Relaxed structures: LaNiAl

In LaNiAl, one Al atom in 8 was replaced by Zn or Ga. All runs used one cell of 24 atoms, in which the atoms and the lattice relaxed.

LaNiAl (P21/c), relaxed in r2SCAN (our DFT code):
{"group": "P2_1/c", "cell": {"a": 5.956, "b": 6.453, "c": 8.182, "beta": 125.82}, "sites": [["Al", "4e", 0.2855, 0.6277, 0.5939], ["La", "4e", 0.2005, 0.1356, 0.4089], ["Ni", "4e", 0.3627, 0.619, 0.3365]]}

LaNiAl (P21/c), relaxed in PBEsol (our DFT code):
{"group": "P2_1/c", "cell": {"a": 5.925, "b": 6.339, "c": 8.024, "beta": 125.58}, "sites": [["Al", "4e", 0.2689, 0.6275, 0.5859], ["La", "4e", 0.2116, 0.1373, 0.4148], ["Ni", "4e", 0.3577, 0.6093, 0.3297]]}

LaNiAl (P21/c), relaxed in optPBE-vdW (VASP):
{"group": "P2_1/c", "cell": {"a": 6.084, "b": 6.459, "c": 7.958, "beta": 124.33}, "sites": [["Al", "4e", 0.265, 0.6295, 0.581], ["La", "4e", 0.2153, 0.1426, 0.4182], ["Ni", "4e", 0.3608, 0.6016, 0.3229]]}

LaNiAl (P21/c), relaxed in HSE06 (our DFT code):
{"group": "P2_1/c", "cell": {"a": 5.918, "b": 6.477, "c": 8.146, "beta": 125.47}, "sites": [["Al", "4e", 0.2859, 0.6284, 0.5937], ["La", "4e", 0.2005, 0.1365, 0.4068], ["Ni", "4e", 0.3621, 0.6179, 0.3344]]}

Zn substituting for Al in LaNiAl (P21/c), 1 in 8, relaxed in r2SCAN (our DFT code):
24
Lattice="-4.586 0.0066 6.7767 5.9746 6.4406 -0.1794 -5.9573 6.4247 0.204" pbc="T T T"
Al 1.298 7.277 0.595
La -1.595 2.324 0.663
La -1.621 8.751 0.668
Zn -4.685 7.266 0.803
Ni 3.061 5.677 1.009
Ni -2.876 5.651 1.182
Ni 0.612 2.485 2.235
Ni 0.637 8.9 2.228
La -0.656 5.554 2.726
Al -3.543 4.036 2.823
Al -3.526 10.464 2.843
La -6.624 5.563 2.912
La 2.056 7.321 3.899
Al -1.038 2.414 3.978
La -3.899 7.325 4.043
Al -1.02 8.847 3.98
Ni -5.197 3.975 4.572
Ni -5.187 10.398 4.595
Ni -1.668 7.209 5.603
Ni -7.633 7.188 5.785
Al 0.05 5.574 5.989
La -2.983 4.085 6.144
Al -5.843 5.613 6.188
La -2.944 10.566 6.153

Zn substituting for Al in LaNiAl (P21/c), 1 in 8, relaxed in PBEsol (our DFT code):
24
Lattice="-4.5201 0.0079 6.6428 5.9277 6.322 -0.1482 -5.9251 6.3199 0.1651" pbc="T T T"
Al 1.219 7.14 0.539
La -1.622 2.288 0.607
La -1.651 8.604 0.616
Zn -4.746 7.115 0.701
Ni 3.036 5.627 1.04
Ni -2.861 5.622 1.18
Ni 0.619 2.48 2.156
Ni 0.635 8.792 2.153
La -0.612 5.459 2.716
Al -3.46 3.971 2.795
Al -3.454 10.284 2.81
La -6.545 5.478 2.868
La 2.024 7.191 3.805
Al -1.056 2.371 3.867
La -3.886 7.195 3.911
Al -1.05 8.697 3.867
Ni -5.14 3.866 4.506
Ni -5.137 10.172 4.525
Ni -1.634 7.029 5.463
Ni -7.559 7.012 5.618
Al 0.15 5.489 5.943
La -2.897 4.007 6.061
Al -5.712 5.531 6.102
La -2.873 10.379 6.064

Zn substituting for Al in LaNiAl (P21/c), 1 in 8, relaxed in optPBE-vdW (VASP):
24
Lattice="-4.5077 0.0112 6.6034 6.0935 6.4474 -0.021 -6.0809 6.437 0.0506" pbc="T T T"
Al 1.268 7.295 0.548
La -1.662 2.288 0.559
Zn -4.85 7.273 0.583
La -1.677 8.732 0.57
Ni -2.927 5.768 1.185
Ni 3.103 5.792 1.168
Ni 0.742 9.018 2.145
Ni 0.724 2.596 2.153
La -0.567 5.53 2.75
Al -3.491 4.056 2.783
La -6.663 5.545 2.787
Al -3.475 10.493 2.808
Al -1.015 2.409 3.844
La -3.91 7.368 3.853
La 2.152 7.373 3.864
Al -1.002 8.86 3.853
Ni -5.226 3.881 4.486
Ni -5.226 10.315 4.51
Ni -1.528 7.123 5.434
Ni -7.588 7.085 5.454
Al 0.271 5.579 6.032
La -2.84 4.133 6.075
Al -5.731 5.614 6.066
La -2.82 10.621 6.088

Zn substituting for Al in LaNiAl (P21/c), 1 in 8, relaxed in HSE06 (our DFT code):
24
Lattice="-4.5379 0.0087 6.7728 5.9298 6.4727 -0.1653 -5.9181 6.462 0.1901" pbc="T T T"
Al 1.284 7.315 0.587
La -1.608 2.339 0.682
La -1.625 8.792 0.677
Zn -4.667 7.295 0.785
Ni 3.031 5.71 1.032
Ni -2.846 5.672 1.193
Ni 0.608 2.51 2.228
Ni 0.644 8.948 2.215
La -0.63 5.577 2.72
Al -3.519 4.066 2.825
Al -3.504 10.519 2.838
La -6.57 5.582 2.894
La 2.038 7.369 3.915
Al -1.024 2.432 3.977
Al -1.004 8.888 3.978
La -3.885 7.377 4.052
Ni -5.163 3.998 4.578
Ni -5.151 10.456 4.605
Ni -1.634 7.238 5.589
Ni -7.551 7.227 5.748
Al 0.071 5.607 6.007
La -2.936 4.122 6.124
La -2.893 10.632 6.134
Al -5.781 5.649 6.189

Ga substituting for Al in LaNiAl (P21/c), 1 in 8, relaxed in r2SCAN (our DFT code):
24
Lattice="-4.5609 -0.0032 6.7586 5.9661 6.4559 -0.1713 -5.9424 6.4339 0.1813" pbc="T T T"
La -1.589 2.328 0.639
Al 1.29 7.282 0.591
La -1.606 8.781 0.657
Ga -4.687 7.272 0.76
Ni 3.059 5.692 1.006
Ni -2.909 5.681 1.177
Ni 0.655 2.474 2.221
Ni 0.645 8.918 2.216
La -0.651 5.568 2.724
Al -3.521 4.028 2.808
Al -3.507 10.493 2.822
La -6.594 5.57 2.893
La 2.074 7.327 3.875
Al -1.013 2.404 3.957
La -3.875 7.311 4.03
Al -1.006 8.86 3.963
Ni -5.178 3.976 4.553
Ni -5.166 10.414 4.56
Ni -1.646 7.215 5.585
Ni -7.598 7.202 5.769
Al 0.096 5.601 5.988
La -2.951 4.086 6.122
La -2.936 10.549 6.132
Al -5.831 5.608 6.178

Ga substituting for Al in LaNiAl (P21/c), 1 in 8, relaxed in PBEsol (our DFT code):
24
Lattice="-4.4844 -0.0029 6.6072 5.9256 6.3393 -0.127 -5.9195 6.3336 0.1256" pbc="T T T"
Al 1.212 7.15 0.531
La -1.617 2.284 0.578
Ga -4.74 7.137 0.648
La -1.646 8.626 0.591
Ni 3.033 5.65 1.046
Ni -2.899 5.647 1.17
Ni 0.668 2.477 2.139
Ni 0.653 8.82 2.133
La -0.594 5.468 2.711
Al -3.431 3.964 2.773
La -6.509 5.476 2.827
Al -3.431 10.318 2.78
Al -1.032 2.361 3.833
La 2.045 7.207 3.778
Al -1.035 8.709 3.835
La -3.873 7.197 3.885
Ni -5.125 3.861 4.472
Ni -5.121 10.186 4.474
Ni -1.593 7.032 5.431
Ni -7.518 7.028 5.564
Al 0.209 5.512 5.938
La -2.854 4.022 6.026
La -2.849 10.381 6.031
Al -5.694 5.527 6.074

Ga substituting for Al in LaNiAl (P21/c), 1 in 8, relaxed in optPBE-vdW (VASP):
24
Lattice="-4.4711 0.0003 6.5604 6.1 6.4575 0.0067 -6.0811 6.4408 0.0067" pbc="T T T"
La -1.657 2.282 0.526
Ga -4.851 7.285 0.527
Al 1.266 7.299 0.539
La -1.673 8.742 0.545
Ni -2.978 5.794 1.172
Ni 3.106 5.806 1.175
Ni 0.777 2.589 2.135
Ni 0.771 9.037 2.128
La -6.627 5.536 2.737
La -0.541 5.53 2.744
Al -3.46 4.048 2.758
Al -3.451 10.512 2.775
Al -0.99 2.397 3.807
La -3.9 7.363 3.823
La 2.184 7.378 3.839
Al -0.982 8.856 3.817
Ni -5.217 3.87 4.444
Ni -5.209 10.308 4.453
Ni -7.553 7.095 5.398
Ni -1.477 7.111 5.397
La -2.798 4.136 6.039
Al -5.716 5.604 6.034
Al 0.335 5.589 6.021
La -2.786 10.614 6.051

Ga substituting for Al in LaNiAl (P21/c), 1 in 8, relaxed in HSE06 (our DFT code):
24
Lattice="-4.5218 -0.0013 6.7514 5.9236 6.4749 -0.1634 -5.9136 6.4652 0.1679" pbc="T T T"
Al 1.273 7.309 0.586
La -1.594 2.338 0.652
Ga -4.672 7.3 0.743
La -1.616 8.811 0.666
Ni 3.03 5.719 1.019
Ni -2.895 5.709 1.181
Ni 0.653 2.489 2.21
Ni 0.639 8.953 2.2
La -0.642 5.584 2.712
Al -3.51 4.053 2.798
Al -3.504 10.544 2.809
La -6.552 5.592 2.872
La 2.054 7.357 3.884
Al -0.994 2.406 3.957
La -3.861 7.348 4.033
Al -0.993 8.885 3.96
Ni -5.148 3.992 4.556
Ni -5.143 10.457 4.561
Ni -1.627 7.234 5.569
Ni -7.54 7.224 5.736
Al 0.11 5.625 5.994
La -2.915 4.109 6.098
La -2.909 10.593 6.105
Al -5.785 5.634 6.169
